Relaxed crystal structures

NaLiCO3 (P-6), relaxed in r2SCAN:
{"group": "P-6", "cell": {"a": 8.201, "c": 3.308}, "sites": [["Na", "3j", 0.0344, 0.3693, 0], ["Li", "3k", 0.312, 0.2747, 0.5], ["C", "1a", 0, 0, 0], ["C", "1d", "1/3", "2/3", 0.5], ["C", "1f", "2/3", "1/3", 0.5], ["O", "3j", 0.1668, 0.1448, 0], ["O", "3k", 0.2097, 0.7194, 0.5], ["O", "3k", 0.498, 0.1915, 0.5]]}
